Relaxed structures from a DFT study of Co at the Σ9 (111)/(-1-15)[1-10] asymmetric tilt grain boundary in fcc Cu

They can include metastable forms and reference structures, such as a clean host or a free molecule. Learned potentials proposed many of the starting structures, and made any amorphous part.

A periodic cell (CoCu215, net moment 1.9 μB), relaxed in r2SCAN with the first 36 atoms held:
216
Lattice="7.5851 0 0 0 13.1378 0 0 6.1468 25.0538" pbc="T T T"
Cu 1.896 10.55 0.314
Cu 4.425 10.55 0.314
Cu 6.953 10.55 0.314
Cu 0.632 3.901 0.611
Cu 3.16 3.901 0.611
Cu 5.689 3.901 0.611
Cu 0.632 8.397 0.719
Cu 3.16 8.397 0.719
Cu 5.689 8.397 0.719
Cu 0.632 12.744 0.746
Cu 3.16 12.744 0.746
Cu 5.689 12.744 0.746
Cu 1.896 1.789 0.836
Cu 4.425 1.789 0.836
Cu 6.953 1.789 0.836
Cu 1.896 6.117 0.781
Cu 4.425 6.117 0.781
Cu 6.953 6.117 0.781
Cu 0.632 15.671 23.063
Cu 3.16 15.671 23.063
Cu 5.689 15.671 23.063
Cu 1.896 9.427 23.231
Cu 4.425 9.427 23.231
Cu 6.953 9.427 23.231
Cu 0.632 18.055 23.549
Cu 3.16 18.055 23.549
Cu 5.689 18.055 23.549
Cu 0.632 11.553 23.761
Cu 3.16 11.553 23.761
Cu 5.689 11.553 23.761
Cu 0.632 7.413 23.896
Cu 3.16 7.413 23.896
Cu 5.689 7.413 23.896
Cu 1.896 13.727 23.872
Cu 4.425 13.727 23.872
Cu 6.953 13.727 23.872
Cu 0.636 9.9 2.623
Cu 3.164 9.9 2.623
Cu 5.692 9.9 2.624
Cu 1.899 12.031 2.743
Cu 4.428 12.031 2.743
Cu 6.956 12.031 2.744
Cu 0.635 1.082 2.836
Cu 3.164 1.082 2.836
Cu 5.692 1.082 2.836
Cu 1.901 3.294 2.791
Cu 4.43 3.294 2.791
Cu 6.958 3.294 2.791
Cu 0.636 5.444 2.808
Cu 3.164 5.444 2.808
Cu 5.693 5.444 2.808
Cu 1.9 7.666 2.762
Cu 4.428 7.666 2.762
Cu 6.957 7.666 2.762
Cu 1.905 9.151 4.747
Cu 4.433 9.151 4.747
Cu 6.962 9.151 4.748
Cu 0.64 6.939 4.82
Cu 3.169 6.939 4.82
Cu 5.697 6.939 4.819
Cu 0.64 11.317 4.785
Cu 3.168 11.318 4.785
Cu 5.697 11.318 4.785
Cu 1.904 13.505 4.845
Cu 4.433 13.505 4.845
Cu 6.961 13.505 4.846
Cu 0.641 2.563 4.869
Cu 3.17 2.563 4.869
Cu 5.698 2.564 4.869
Cu 1.905 4.739 4.885
Cu 4.433 4.739 4.885
Cu 6.961 4.739 4.885
Cu 0.641 8.416 6.834
Cu 3.17 8.416 6.834
Cu 5.698 8.417 6.834
Cu 1.905 10.591 6.848
Cu 4.434 10.591 6.847
Cu 6.962 10.591 6.847
Cu 1.906 1.837 6.93
Cu 4.435 1.838 6.93
Cu 6.963 1.838 6.93
Cu 1.905 6.218 6.896
Cu 4.434 6.218 6.895
Cu 6.961 6.218 6.896
Cu 0.642 12.789 6.862
Cu 3.171 12.789 6.863
Cu 5.699 12.79 6.863
Cu 0.641 4.004 6.971
Cu 3.169 4.004 6.971
Cu 5.698 4.004 6.971
Cu 3.175 5.494 8.95
Cu 1.911 7.713 8.911
Cu 4.439 7.713 8.912
Cu 6.967 7.713 8.911
Cu 0.646 9.86 8.93
Cu 3.174 9.86 8.93
Cu 5.703 9.86 8.93
Cu 1.912 12.077 8.871
Cu 4.44 12.077 8.871
Cu 6.968 12.077 8.871
Cu 0.644 5.493 8.95
Cu 5.701 5.492 8.953
Cu 0.647 14.262 8.97
Cu 3.175 14.262 8.971
Cu 5.704 14.262 8.97
Cu 1.91 3.254 9.095
Cu 4.438 3.252 9.097
Cu 6.967 3.253 9.095
Cu 0.65 7.048 10.938
Cu 3.179 7.047 10.939
Cu 5.708 7.044 10.941
Cu 0.651 11.377 10.865
Cu 3.181 11.376 10.866
Cu 5.709 11.377 10.866
Cu 1.912 4.766 10.984
Cu 4.44 4.762 10.988
Cu 6.967 4.761 10.987
Cu 1.915 13.557 10.971
Cu 4.442 13.56 10.97
Cu 6.971 13.559 10.969
Cu 1.919 9.268 11.126
Cu 4.448 9.266 11.125
Cu 6.975 9.267 11.125
Cu 0.65 15.754 11.432
Cu 3.172 15.755 11.439
Cu 5.705 15.75 11.425
Cu 0.64 5.563 12.888
Cu 3.174 5.565 12.89
Cu 5.7 5.561 12.893
Cu 1.913 11.86 12.861
Cu 4.441 11.869 12.86
Cu 6.969 11.869 12.859
Cu 1.905 7.742 13.017
Cu 4.435 7.742 13.017
Cu 6.962 7.741 13.017
Cu 1.912 14.351 13.234
Cu 4.442 14.367 13.229
Cu 6.971 14.367 13.228
Cu 0.646 9.866 13.577
Cu 3.177 9.866 13.577
Cu 5.704 9.869 13.576
Co 1.912 3.61 13.72
Cu 4.44 3.618 13.722
Cu 6.963 3.617 13.728
Cu 0.646 12.729 14.723
Cu 3.177 12.732 14.723
Cu 5.705 12.738 14.721
Cu 1.904 6.104 14.871
Cu 4.431 6.105 14.873
Cu 6.963 6.104 14.872
Cu 1.914 8.502 15.33
Cu 4.443 8.502 15.33
Cu 6.971 8.502 15.33
Cu 0.64 15.123 15.274
Cu 3.176 15.128 15.273
Cu 5.7 15.13 15.275
Cu 1.908 10.892 15.773
Cu 4.437 10.892 15.773
Cu 6.963 10.892 15.774
Cu 0.641 4.322 15.944
Cu 3.166 4.325 15.948
Cu 5.695 4.328 15.951
Cu 1.908 13.426 16.715
Cu 4.437 13.427 16.717
Cu 6.963 13.425 16.718
Cu 0.643 6.877 16.834
Cu 3.17 6.877 16.834
Cu 5.699 6.877 16.833
Cu 0.643 9.276 17.36
Cu 3.172 9.276 17.36
Cu 5.7 9.276 17.362
Cu 1.903 15.823 17.36
Cu 4.433 15.824 17.365
Cu 6.96 15.824 17.364
Cu 0.638 11.652 17.903
Cu 3.167 11.651 17.902
Cu 5.694 11.651 17.904
Cu 1.901 5.111 18.014
Cu 4.43 5.111 18.014
Cu 6.959 5.11 18.012
Cu 0.641 14.155 18.764
Cu 3.168 14.155 18.764
Cu 5.697 14.156 18.765
Cu 1.905 7.616 18.881
Cu 4.434 7.615 18.881
Cu 6.962 7.616 18.881
Cu 1.901 9.99 19.425
Cu 4.429 9.99 19.426
Cu 6.958 9.99 19.426
Cu 0.637 16.578 19.412
Cu 3.165 16.579 19.412
Cu 5.694 16.579 19.414
Cu 1.9 12.389 19.945
Cu 4.428 12.39 19.945
Cu 6.957 12.389 19.945
Cu 0.635 5.836 20.057
Cu 3.164 5.837 20.057
Cu 5.692 5.837 20.057
Cu 1.903 14.945 20.831
Cu 4.431 14.945 20.831
Cu 6.959 14.945 20.831
Cu 0.637 8.379 21.019
Cu 3.165 8.379 21.019
Cu 5.694 8.379 21.019
Cu 0.63 10.767 21.456
Cu 3.158 10.767 21.456
Cu 5.687 10.767 21.456
Cu 1.897 17.276 21.504
Cu 4.425 17.276 21.505
Cu 6.954 17.276 21.505
Cu 0.637 13.166 21.899
Cu 3.165 13.166 21.899
Cu 5.694 13.166 21.899
Cu 1.897 6.527 22.046
Cu 4.425 6.528 22.046
Cu 6.954 6.528 22.046

A periodic cell (CoCu215, net moment 1.9 μB), relaxed in r2SCAN with the first 36 atoms held:
216
Lattice="7.5851 0 0 0 13.1378 0 0 6.1468 25.0538" pbc="T T T"
Cu 1.896 10.55 0.314
Cu 4.425 10.55 0.314
Cu 6.953 10.55 0.314
Cu 0.632 3.901 0.611
Cu 3.16 3.901 0.611
Cu 5.689 3.901 0.611
Cu 0.632 8.397 0.719
Cu 3.16 8.397 0.719
Cu 5.689 8.397 0.719
Cu 0.632 12.744 0.746
Cu 3.16 12.744 0.746
Cu 5.689 12.744 0.746
Cu 1.896 1.789 0.836
Cu 4.425 1.789 0.836
Cu 6.953 1.789 0.836
Cu 1.896 6.117 0.781
Cu 4.425 6.117 0.781
Cu 6.953 6.117 0.781
Cu 0.632 15.671 23.063
Cu 3.16 15.671 23.063
Cu 5.689 15.671 23.063
Cu 1.896 9.427 23.231
Cu 4.425 9.427 23.231
Cu 6.953 9.427 23.231
Cu 0.632 18.055 23.549
Cu 3.16 18.055 23.549
Cu 5.689 18.055 23.549
Cu 0.632 11.553 23.761
Cu 3.16 11.553 23.761
Cu 5.689 11.553 23.761
Cu 0.632 7.413 23.896
Cu 3.16 7.413 23.896
Cu 5.689 7.413 23.896
Cu 1.896 13.727 23.872
Cu 4.425 13.727 23.872
Cu 6.953 13.727 23.872
Cu 0.636 9.898 2.624
Cu 3.164 9.898 2.624
Cu 5.693 9.898 2.624
Cu 1.899 12.029 2.743
Cu 4.428 12.03 2.743
Cu 6.956 12.029 2.743
Cu 0.636 1.081 2.836
Cu 3.164 1.081 2.836
Cu 5.692 1.081 2.836
Cu 1.901 3.293 2.791
Cu 4.43 3.293 2.791
Cu 6.958 3.293 2.791
Cu 0.636 5.442 2.808
Cu 3.164 5.442 2.808
Cu 5.693 5.443 2.809
Cu 1.9 7.664 2.763
Cu 4.429 7.664 2.762
Cu 6.957 7.664 2.762
Cu 1.905 9.148 4.749
Cu 4.433 9.148 4.749
Cu 6.962 9.148 4.748
Cu 0.641 6.936 4.821
Cu 3.169 6.936 4.821
Cu 5.698 6.937 4.821
Cu 0.64 11.315 4.784
Cu 3.168 11.315 4.784
Cu 5.697 11.315 4.785
Cu 1.905 13.503 4.845
Cu 4.433 13.504 4.845
Cu 6.961 13.503 4.845
Cu 0.641 2.562 4.869
Cu 3.17 2.562 4.869
Cu 5.698 2.562 4.868
Cu 1.905 4.737 4.885
Cu 4.433 4.737 4.886
Cu 6.961 4.737 4.886
Cu 0.641 8.412 6.835
Cu 3.17 8.412 6.835
Cu 5.698 8.412 6.835
Cu 1.906 10.588 6.847
Cu 4.434 10.588 6.847
Cu 6.962 10.588 6.847
Cu 1.907 1.835 6.928
Cu 4.435 1.835 6.929
Cu 6.963 1.835 6.929
Cu 1.905 6.214 6.898
Cu 4.434 6.214 6.899
Cu 6.961 6.214 6.899
Cu 0.642 12.786 6.863
Cu 3.171 12.786 6.863
Cu 5.699 12.786 6.862
Cu 0.641 4.002 6.971
Cu 3.17 4.002 6.971
Cu 5.698 4.001 6.971
Cu 1.911 7.708 8.914
Cu 4.439 7.708 8.914
Cu 6.967 7.708 8.914
Cu 0.646 9.855 8.928
Cu 3.174 9.855 8.928
Cu 5.703 9.855 8.929
Cu 1.912 12.072 8.871
Cu 4.441 12.072 8.871
Cu 6.968 12.072 8.871
Cu 0.645 5.488 8.957
Cu 3.173 5.488 8.957
Cu 5.702 5.487 8.956
Cu 0.647 14.259 8.968
Cu 3.175 14.259 8.968
Cu 5.704 14.259 8.969
Cu 1.91 3.251 9.095
Cu 4.438 3.251 9.095
Cu 6.967 3.251 9.095
Cu 0.651 7.039 10.943
Cu 3.179 7.039 10.943
Cu 5.707 7.038 10.941
Cu 0.653 11.368 10.866
Cu 3.181 11.368 10.866
Cu 5.71 11.367 10.867
Cu 1.912 4.754 10.995
Cu 4.44 4.754 10.995
Cu 6.968 4.755 10.994
Cu 1.914 13.55 10.966
Cu 4.442 13.549 10.967
Cu 6.972 13.549 10.967
Cu 1.92 9.258 11.123
Cu 4.447 9.258 11.124
Cu 6.977 9.258 11.124
Cu 0.649 15.742 11.416
Cu 3.177 15.741 11.415
Cu 5.706 15.742 11.414
Cu 0.64 5.56 12.897
Cu 3.17 5.56 12.898
Cu 5.698 5.561 12.897
Cu 1.915 11.868 12.859
Cu 4.442 11.867 12.859
Cu 6.97 11.868 12.859
Cu 1.905 7.737 13.02
Cu 4.433 7.74 13.019
Cu 6.962 7.739 13.019
Cu 1.918 14.366 13.222
Cu 4.448 14.367 13.222
Cu 6.973 14.368 13.222
Cu 0.649 9.868 13.575
Cu 3.174 9.868 13.579
Cu 5.705 9.866 13.571
Cu 1.905 3.614 13.717
Cu 4.434 3.615 13.717
Cu 6.962 3.615 13.718
Cu 0.647 12.745 14.714
Cu 3.181 12.746 14.715
Cu 5.707 12.743 14.717
Cu 1.902 6.103 14.875
Cu 4.431 6.112 14.875
Cu 6.959 6.111 14.875
Cu 1.913 8.496 15.334
Cu 4.442 8.511 15.331
Cu 6.971 8.51 15.33
Cu 0.646 15.135 15.268
Cu 3.175 15.136 15.268
Cu 5.703 15.133 15.269
Co 1.911 10.896 15.766
Cu 4.441 10.903 15.77
Cu 6.964 10.901 15.773
Cu 0.636 4.327 15.946
Cu 3.168 4.328 15.947
Cu 5.694 4.329 15.945
Cu 1.91 13.428 16.711
Cu 4.437 13.428 16.713
Cu 6.968 13.428 16.713
Cu 0.64 6.876 16.836
Cu 3.171 6.878 16.837
Cu 5.698 6.882 16.836
Cu 0.639 9.276 17.361
Cu 3.173 9.279 17.36
Cu 5.699 9.28 17.362
Cu 1.904 15.826 17.36
Cu 4.433 15.825 17.361
Cu 6.961 15.825 17.36
Cu 0.642 11.654 17.902
Cu 3.168 11.654 17.904
Cu 5.696 11.656 17.905
Cu 1.901 5.111 18.012
Cu 4.43 5.111 18.012
Cu 6.957 5.111 18.012
Cu 0.642 14.157 18.762
Cu 3.17 14.157 18.762
Cu 5.699 14.156 18.761
Cu 1.904 7.618 18.881
Cu 4.433 7.618 18.883
Cu 6.96 7.618 18.883
Cu 1.901 9.993 19.422
Cu 4.43 9.992 19.428
Cu 6.957 9.993 19.427
Cu 0.637 16.58 19.411
Cu 3.166 16.579 19.411
Cu 5.694 16.579 19.412
Cu 1.901 12.392 19.947
Cu 4.43 12.392 19.946
Cu 6.958 12.392 19.946
Cu 0.635 5.838 20.055
Cu 3.163 5.837 20.056
Cu 5.691 5.836 20.057
Cu 1.903 14.946 20.83
Cu 4.432 14.945 20.829
Cu 6.96 14.945 20.83
Cu 0.637 8.38 21.018
Cu 3.164 8.38 21.019
Cu 5.693 8.38 21.02
Cu 0.631 10.768 21.455
Cu 3.158 10.768 21.455
Cu 5.688 10.769 21.457
Cu 1.897 17.276 21.504
Cu 4.425 17.276 21.505
Cu 6.954 17.276 21.504
Cu 0.638 13.167 21.899
Cu 3.166 13.168 21.899
Cu 5.694 13.168 21.9
Cu 1.897 6.528 22.046
Cu 4.425 6.528 22.046
Cu 6.954 6.528 22.045

A periodic cell (CoCu215, net moment 2 μB), relaxed in r2SCAN with the first 36 atoms held:
216
Lattice="7.5851 0 0 0 13.1378 0 0 6.1468 25.0538" pbc="T T T"
Cu 1.896 10.55 0.314
Cu 4.425 10.55 0.314
Cu 6.953 10.55 0.314
Cu 0.632 3.901 0.611
Cu 3.16 3.901 0.611
Cu 5.689 3.901 0.611
Cu 0.632 8.397 0.719
Cu 3.16 8.397 0.719
Cu 5.689 8.397 0.719
Cu 0.632 12.744 0.746
Cu 3.16 12.744 0.746
Cu 5.689 12.744 0.746
Cu 1.896 1.789 0.836
Cu 4.425 1.789 0.836
Cu 6.953 1.789 0.836
Cu 1.896 6.117 0.781
Cu 4.425 6.117 0.781
Cu 6.953 6.117 0.781
Cu 0.632 15.671 23.063
Cu 3.16 15.671 23.063
Cu 5.689 15.671 23.063
Cu 1.896 9.427 23.231
Cu 4.425 9.427 23.231
Cu 6.953 9.427 23.231
Cu 0.632 18.055 23.549
Cu 3.16 18.055 23.549
Cu 5.689 18.055 23.549
Cu 0.632 11.553 23.761
Cu 3.16 11.553 23.761
Cu 5.689 11.553 23.761
Cu 0.632 7.413 23.896
Cu 3.16 7.413 23.896
Cu 5.689 7.413 23.896
Cu 1.896 13.727 23.872
Cu 4.425 13.727 23.872
Cu 6.953 13.727 23.872
Cu 0.639 9.897 2.625
Cu 3.167 9.897 2.625
Cu 5.696 9.897 2.624
Cu 1.902 12.029 2.744
Cu 4.43 12.029 2.744
Cu 6.959 12.029 2.744
Cu 0.638 1.08 2.837
Cu 3.166 1.08 2.836
Cu 5.695 1.08 2.836
Cu 1.904 3.292 2.791
Cu 4.432 3.292 2.791
Cu 6.961 3.292 2.791
Cu 0.638 5.442 2.808
Cu 3.166 5.442 2.808
Cu 5.695 5.442 2.808
Cu 1.903 7.664 2.763
Cu 4.431 7.664 2.762
Cu 6.959 7.664 2.762
Cu 1.911 9.148 4.75
Cu 4.439 9.147 4.748
Cu 6.967 9.147 4.749
Cu 0.645 6.936 4.821
Cu 3.174 6.935 4.82
Cu 5.702 6.935 4.82
Cu 0.645 11.314 4.787
Cu 3.173 11.314 4.786
Cu 5.702 11.314 4.786
Cu 1.909 13.501 4.847
Cu 4.438 13.501 4.847
Cu 6.966 13.501 4.847
Cu 0.646 2.56 4.87
Cu 3.174 2.56 4.869
Cu 5.703 2.56 4.869
Cu 1.909 4.736 4.885
Cu 4.437 4.736 4.885
Cu 6.966 4.736 4.885
Cu 0.65 8.411 6.836
Cu 3.179 8.411 6.835
Cu 5.707 8.411 6.834
Cu 4.442 10.586 6.848
Cu 6.97 10.586 6.849
Cu 1.913 1.832 6.93
Cu 4.441 1.832 6.93
Cu 6.97 1.832 6.93
Cu 1.912 6.212 6.897
Cu 4.441 6.213 6.897
Cu 6.969 6.213 6.897
Cu 1.913 10.586 6.851
Cu 0.649 12.783 6.866
Cu 3.178 12.783 6.866
Cu 5.705 12.783 6.867
Cu 0.647 3.999 6.972
Cu 3.176 3.999 6.97
Cu 5.704 3.999 6.97
Cu 1.923 7.706 8.913
Cu 4.452 7.706 8.912
Cu 6.98 7.707 8.914
Cu 0.656 9.855 8.933
Cu 3.185 9.853 8.931
Cu 5.714 9.853 8.929
Cu 1.919 12.069 8.878
Cu 4.447 12.067 8.877
Cu 6.978 12.069 8.878
Cu 0.655 5.487 8.955
Cu 3.183 5.484 8.952
Cu 5.712 5.484 8.953
Cu 0.655 14.256 8.97
Cu 3.184 14.255 8.971
Cu 5.71 14.255 8.969
Cu 1.918 3.247 9.094
Cu 4.446 3.247 9.094
Cu 6.974 3.247 9.095
Cu 0.668 7.035 10.943
Cu 3.2 7.031 10.938
Cu 5.728 7.034 10.94
Cu 0.662 11.364 10.881
Cu 3.187 11.361 10.877
Cu 5.714 11.363 10.871
Cu 1.924 4.753 10.991
Cu 4.453 4.753 10.989
Cu 6.981 4.753 10.991
Cu 4.452 13.546 10.972
Cu 1.923 13.552 10.971
Cu 6.979 13.554 10.967
Cu 1.929 9.25 11.127
Cu 4.462 9.25 11.117
Cu 6.989 9.256 11.13
Cu 0.657 15.743 11.418
Cu 3.187 15.743 11.42
Cu 5.713 15.744 11.422
Cu 3.185 5.548 12.894
Cu 0.652 5.556 12.895
Cu 5.71 5.554 12.894
Cu 1.929 11.89 12.87
Cu 4.448 11.872 12.869
Cu 6.965 11.885 12.858
Cu 1.945 7.721 13.013
Cu 4.469 7.732 13.014
Cu 6.994 7.74 13.024
Cu 1.922 14.375 13.228
Cu 4.449 14.363 13.228
Cu 6.977 14.37 13.226
Co 0.654 9.891 13.537
Cu 3.184 9.856 13.53
Cu 5.706 9.872 13.587
Cu 1.914 3.618 13.728
Cu 4.445 3.609 13.724
Cu 6.972 3.615 13.726
Cu 0.649 12.745 14.723
Cu 3.183 12.748 14.73
Cu 5.71 12.742 14.728
Cu 1.907 6.104 14.873
Cu 4.435 6.108 14.873
Cu 6.962 6.101 14.874
Cu 1.879 8.51 15.311
Cu 4.407 8.507 15.323
Cu 6.935 8.495 15.333
Cu 0.65 15.135 15.275
Cu 3.179 15.136 15.275
Cu 5.708 15.133 15.275
Cu 1.905 10.894 15.754
Cu 4.432 10.896 15.764
Cu 6.967 10.889 15.759
Cu 0.641 4.329 15.952
Cu 3.17 4.33 15.95
Cu 5.695 4.328 15.951
Cu 1.911 13.433 16.719
Cu 4.441 13.433 16.72
Cu 6.97 13.432 16.721
Cu 0.636 6.88 16.831
Cu 3.161 6.882 16.831
Cu 5.688 6.877 16.835
Cu 0.629 9.278 17.352
Cu 3.154 9.279 17.353
Cu 5.683 9.279 17.356
Cu 1.907 15.828 17.366
Cu 4.435 15.828 17.366
Cu 6.963 15.827 17.366
Cu 0.641 11.653 17.898
Cu 3.167 11.653 17.896
Cu 5.697 11.653 17.897
Cu 1.899 5.114 18.014
Cu 4.425 5.113 18.015
Cu 6.955 5.114 18.014
Cu 0.643 14.159 18.767
Cu 3.172 14.158 18.766
Cu 5.7 14.158 18.767
Cu 1.896 7.619 18.878
Cu 4.425 7.62 18.879
Cu 6.954 7.619 18.877
Cu 1.894 9.992 19.421
Cu 4.422 9.993 19.423
Cu 6.952 9.992 19.421
Cu 0.637 16.583 19.414
Cu 3.165 16.581 19.416
Cu 5.694 16.582 19.414
Cu 1.902 12.39 19.943
Cu 4.43 12.39 19.942
Cu 6.958 12.389 19.942
Cu 0.631 5.841 20.057
Cu 3.159 5.841 20.057
Cu 5.688 5.84 20.057
Cu 1.903 14.946 20.833
Cu 4.432 14.947 20.833
Cu 6.96 14.947 20.832
Cu 0.632 8.38 21.017
Cu 3.16 8.38 21.017
Cu 5.689 8.38 21.016
Cu 0.628 10.767 21.454
Cu 3.156 10.767 21.454
Cu 5.685 10.767 21.454
Cu 1.896 17.278 21.505
Cu 4.424 17.278 21.505
Cu 6.953 17.278 21.505
Cu 0.638 13.166 21.898
Cu 3.167 13.167 21.898
Cu 5.695 13.166 21.898
Cu 1.894 6.53 22.046
Cu 4.423 6.53 22.047
Cu 6.951 6.53 22.046

A periodic cell (CoCu215, net moment 1.9 μB), relaxed in r2SCAN with the first 36 atoms held:
216
Lattice="7.5851 0 0 0 13.1378 0 0 6.1468 25.0538" pbc="T T T"
Cu 1.896 10.55 0.314
Cu 4.425 10.55 0.314
Cu 6.953 10.55 0.314
Cu 0.632 3.901 0.611
Cu 3.16 3.901 0.611
Cu 5.689 3.901 0.611
Cu 0.632 8.397 0.719
Cu 3.16 8.397 0.719
Cu 5.689 8.397 0.719
Cu 0.632 12.744 0.746
Cu 3.16 12.744 0.746
Cu 5.689 12.744 0.746
Cu 1.896 1.789 0.836
Cu 4.425 1.789 0.836
Cu 6.953 1.789 0.836
Cu 1.896 6.117 0.781
Cu 4.425 6.117 0.781
Cu 6.953 6.117 0.781
Cu 0.632 15.671 23.063
Cu 3.16 15.671 23.063
Cu 5.689 15.671 23.063
Cu 1.896 9.427 23.231
Cu 4.425 9.427 23.231
Cu 6.953 9.427 23.231
Cu 0.632 18.055 23.549
Cu 3.16 18.055 23.549
Cu 5.689 18.055 23.549
Cu 0.632 11.553 23.761
Cu 3.16 11.553 23.761
Cu 5.689 11.553 23.761
Cu 0.632 7.413 23.896
Cu 3.16 7.413 23.896
Cu 5.689 7.413 23.896
Cu 1.896 13.727 23.872
Cu 4.425 13.727 23.872
Cu 6.953 13.727 23.872
Cu 0.636 9.899 2.624
Cu 3.165 9.899 2.623
Cu 5.694 9.899 2.623
Cu 1.9 12.031 2.742
Cu 4.428 12.03 2.741
Cu 6.957 12.031 2.741
Cu 0.636 1.083 2.835
Cu 3.165 1.082 2.835
Cu 5.693 1.082 2.835
Cu 1.902 3.294 2.791
Cu 4.431 3.295 2.791
Cu 6.959 3.294 2.791
Cu 0.636 5.444 2.81
Cu 3.165 5.443 2.809
Cu 5.693 5.444 2.809
Cu 1.9 7.665 2.763
Cu 4.429 7.665 2.763
Cu 6.957 7.665 2.763
Cu 1.907 9.15 4.747
Cu 4.436 9.149 4.748
Cu 6.963 9.15 4.749
Cu 0.642 6.938 4.824
Cu 3.17 6.937 4.822
Cu 5.699 6.938 4.823
Cu 0.641 11.318 4.782
Cu 3.17 11.317 4.781
Cu 5.699 11.318 4.781
Cu 1.906 13.506 4.844
Cu 4.434 13.505 4.844
Cu 6.963 13.506 4.844
Cu 0.642 2.564 4.87
Cu 3.171 2.564 4.869
Cu 5.699 2.564 4.869
Cu 1.905 4.739 4.887
Cu 4.434 4.739 4.888
Cu 6.962 4.739 4.888
Cu 0.645 8.415 6.837
Cu 3.173 8.414 6.833
Cu 5.703 8.413 6.837
Cu 1.908 10.592 6.84
Cu 4.439 10.592 6.839
Cu 6.966 10.59 6.846
Cu 1.908 1.837 6.929
Cu 4.436 1.837 6.929
Cu 6.964 1.839 6.929
Cu 1.907 6.216 6.902
Cu 4.434 6.217 6.902
Cu 6.963 6.217 6.903
Cu 0.644 12.79 6.86
Cu 3.172 12.788 6.861
Cu 5.702 12.79 6.859
Cu 0.642 4.004 6.974
Cu 3.171 4.003 6.972
Cu 5.699 4.004 6.974
Cu 1.918 7.712 8.921
Cu 4.443 7.713 8.918
Cu 6.975 7.712 8.921
Cu 0.653 9.859 8.929
Cu 3.181 9.863 8.913
Cu 5.706 9.86 8.924
Cu 1.91 12.076 8.869
Cu 4.443 12.078 8.864
Cu 6.969 12.076 8.867
Cu 0.647 5.489 8.96
Cu 3.176 5.485 8.958
Cu 5.703 5.491 8.96
Cu 0.646 14.263 8.969
Cu 3.175 14.261 8.969
Cu 5.704 14.261 8.968
Cu 1.911 3.252 9.097
Cu 4.44 3.251 9.097
Cu 6.967 3.254 9.098
Cu 3.184 7.03 10.945
Cu 5.712 7.037 10.945
Cu 0.643 11.377 10.864
Cu 3.181 11.366 10.855
Cu 5.706 11.372 10.862
Cu 1.912 4.751 11
Cu 4.441 4.752 11
Cu 6.969 4.754 11
Cu 0.656 7.035 10.952
Cu 1.913 13.548 10.966
Cu 4.44 13.55 10.966
Cu 6.967 13.554 10.967
Co 1.933 9.25 11.118
Cu 4.454 9.256 11.121
Cu 6.982 9.261 11.117
Cu 0.648 15.74 11.421
Cu 3.176 15.739 11.421
Cu 5.704 15.741 11.421
Cu 0.64 5.557 12.905
Cu 3.166 5.561 12.903
Cu 5.698 5.561 12.902
Cu 1.913 11.851 12.852
Cu 4.436 11.858 12.856
Cu 6.965 11.863 12.858
Cu 1.898 7.739 13.037
Cu 4.426 7.741 13.02
Cu 6.957 7.745 13.02
Cu 1.916 14.353 13.224
Cu 4.444 14.357 13.224
Cu 6.974 14.358 13.226
Cu 0.644 9.87 13.597
Cu 3.174 9.864 13.592
Cu 5.702 9.865 13.579
Cu 1.906 3.606 13.714
Cu 4.433 3.61 13.712
Cu 6.961 3.608 13.715
Cu 0.649 12.729 14.716
Cu 3.174 12.73 14.716
Cu 5.703 12.732 14.717
Cu 1.902 6.105 14.886
Cu 4.43 6.109 14.879
Cu 6.959 6.111 14.879
Cu 1.915 8.503 15.346
Cu 4.445 8.504 15.337
Cu 6.971 8.505 15.337
Cu 0.646 15.126 15.267
Cu 3.175 15.126 15.267
Cu 5.702 15.128 15.267
Cu 1.908 10.895 15.782
Cu 4.436 10.894 15.777
Cu 6.963 10.895 15.778
Cu 0.635 4.322 15.942
Cu 3.166 4.322 15.942
Cu 5.694 4.324 15.942
Cu 1.908 13.426 16.712
Cu 4.436 13.425 16.711
Cu 6.965 13.426 16.71
Cu 0.64 6.879 16.842
Cu 3.171 6.879 16.842
Cu 5.698 6.878 16.842
Cu 0.642 9.279 17.367
Cu 3.174 9.278 17.367
Cu 5.7 9.278 17.367
Cu 1.904 15.823 17.358
Cu 4.433 15.823 17.359
Cu 6.96 15.823 17.359
Cu 0.638 11.655 17.906
Cu 3.167 11.654 17.906
Cu 5.695 11.655 17.906
Cu 1.901 5.108 18.009
Cu 4.429 5.107 18.01
Cu 6.957 5.107 18.01
Cu 0.64 14.155 18.76
Cu 3.169 14.155 18.76
Cu 5.697 14.155 18.76
Cu 1.905 7.618 18.886
Cu 4.433 7.618 18.887
Cu 6.961 7.618 18.887
Cu 1.901 9.993 19.429
Cu 4.43 9.993 19.43
Cu 6.958 9.993 19.43
Cu 0.637 16.578 19.41
Cu 3.165 16.578 19.41
Cu 5.693 16.578 19.41
Cu 1.9 12.392 19.947
Cu 4.428 12.392 19.947
Cu 6.957 12.392 19.947
Cu 0.635 5.835 20.055
Cu 3.163 5.835 20.055
Cu 5.691 5.835 20.055
Cu 1.902 14.944 20.829
Cu 4.431 14.944 20.829
Cu 6.959 14.945 20.828
Cu 0.637 8.38 21.023
Cu 3.165 8.38 21.023
Cu 5.693 8.38 21.023
Cu 0.631 10.769 21.457
Cu 3.159 10.769 21.457
Cu 5.687 10.769 21.457
Cu 1.897 17.275 21.504
Cu 4.425 17.275 21.504
Cu 6.954 17.275 21.504
Cu 0.637 13.168 21.9
Cu 3.165 13.168 21.9
Cu 5.694 13.168 21.9
Cu 1.897 6.527 22.045
Cu 4.425 6.526 22.045
Cu 6.954 6.526 22.045
